Relaxed surfaces of NaCO2 (P21/c)

Miller indices refer to the conventional cell with roughly a = 3.5 Å, b = 5.3 Å, c = 10.4 Å, beta = 93.1°. A slab's termination, or an adsorbate's site, needn't be the most stable one. Unless it was free, the lattice is the bulk crystal's, which may come from another functional.

A (11-1) slab (16 C, 16 Na and 32 O atoms), relaxed in r2SCAN:
64
Lattice="6.2694 0 0 -1.6402 10.6365 0 0 0 25.5755" pbc="T T F"
O 0.512 9.49 7.674
C 1.469 9.903 8.339
O 2.195 1.52 8.402
O 5.232 3.602 8.353
O 3.848 5.954 8.424
Na 4.733 8.931 8.421
C -0.39 4.64 8.602
Na 2.951 3.729 8.723
C 5.069 5.983 8.694
Na 1.747 6.935 8.697
O 2.48 9.211 8.693
C 3.083 0.762 8.844
O 0.849 4.715 8.824
Na -0.055 1.644 8.982
O -0.556 7.001 9.066
O 3.964 1.085 9.692
O -1.226 10.302 10.263
Na 2.831 9.74 11.023
O 3.29 4.301 11.076
O 1.964 6.677 11.093
C -0.381 10.588 11.142
O 0.426 2.23 11.175
Na 1.007 4.486 11.396
C 3.94 5.319 11.412
C 3.175 6.696 11.427
Na -0.164 7.539 11.414
O 0.47 9.801 11.627
C 1.25 1.432 11.687
Na 4.289 2.282 11.705
O 5.153 5.34 11.737
O 3.82 7.716 11.768
O 2.065 1.704 12.599
O 4.829 0.326 12.976
O 1.433 4.951 13.808
O 0.101 7.326 13.839
C 5.643 0.598 13.888
O 4.784 2.866 13.948
Na 0.965 10.385 13.871
C 2.079 5.971 14.149
Na 5.418 5.127 14.162
C 1.313 7.348 14.163
Na 4.247 8.18 14.179
C 5.635 2.078 14.433
O -1.442 10.436 14.401
O 3.29 5.989 14.483
O 1.964 8.366 14.5
Na 2.423 2.927 14.552
O 0.21 2.364 15.313
O 2.93 0.945 15.883
O -0.46 5.666 16.509
Na 0.679 0.385 16.594
C 3.811 1.268 16.732
O 4.405 7.951 16.752
O 2.774 3.455 16.883
Na 3.507 5.732 16.878
C 0.184 6.684 16.881
Na 2.302 8.938 16.853
C -0.626 8.026 16.973
O 4.699 0.51 17.174
C 3.785 2.763 17.237
Na 0.521 3.735 17.155
O 1.406 6.713 17.151
O 0.022 9.064 17.222
O 4.742 3.176 17.902

A (001) slab (4 C, 4 Na and 8 O atoms), relaxed in r2SCAN:
16
Lattice="3.4346 0 0 0 5.2448 0 0 0 23.0981" pbc="T T F"
O 0.66 3.347 7.489
Na 2.339 4.953 7.629
O 0.569 1.215 8.18
C 0.888 2.428 8.301
C 1.638 2.821 9.639
O 1.979 4.023 9.771
Na 0.191 0.278 10.48
O 1.838 1.916 10.487
Na 2.142 2.9 12.618
O 0.495 4.539 12.611
O 0.354 1.4 13.327
C 0.695 0.199 13.459
C 1.445 5.051 14.797
O 1.764 3.837 14.918
Na 3.429 2.33 15.469
O 1.673 0.725 15.609

A (100) slab (12 C, 12 Na and 24 O atoms), relaxed in r2SCAN:
48
Lattice="5.2448 0 0 0 10.3468 0 0 0 23.7386" pbc="T T F"
Na 0.21 1.443 7.606
O 1.451 4.529 7.571
Na 2.413 6.617 7.606
O 1.172 9.703 7.571
O 4.711 3.556 7.93
O 3.156 8.729 7.93
C 0.287 4.497 8.033
C 2.335 9.67 8.033
C 2.81 0.592 8.842
C 5.058 5.766 8.842
O 1.963 1.496 9.05
O 0.66 6.669 9.05
O 4.007 0.622 9.226
O 3.861 5.796 9.226
Na 2.908 3.605 9.368
Na 4.959 8.779 9.368
Na 0.27 1.314 10.897
Na 2.353 6.487 10.897
O 1.412 4.278 11.065
O 1.211 9.451 11.065
O 4.599 3.427 11.274
O 3.268 8.601 11.274
C 0.221 4.314 11.464
C 2.402 9.488 11.464
C 2.843 0.42 12.275
C 5.024 5.594 12.275
O 1.977 1.307 12.465
O 0.645 6.481 12.465
O 4.034 0.457 12.674
O 3.833 5.63 12.674
Na 2.892 3.421 12.842
Na 4.975 8.594 12.842
Na 0.285 1.129 14.371
Na 2.337 6.303 14.371
O 1.384 4.112 14.512
O 1.238 9.285 14.512
O 4.585 3.239 14.689
O 3.282 8.412 14.689
C 0.187 4.142 14.896
C 2.435 9.316 14.896
C 2.91 0.238 15.706
C 4.958 5.411 15.706
O 2.089 1.179 15.809
O 0.534 6.352 15.809
Na 2.832 3.291 16.133
Na 5.035 8.465 16.133
O 4.073 0.205 16.168
O 3.794 5.379 16.168
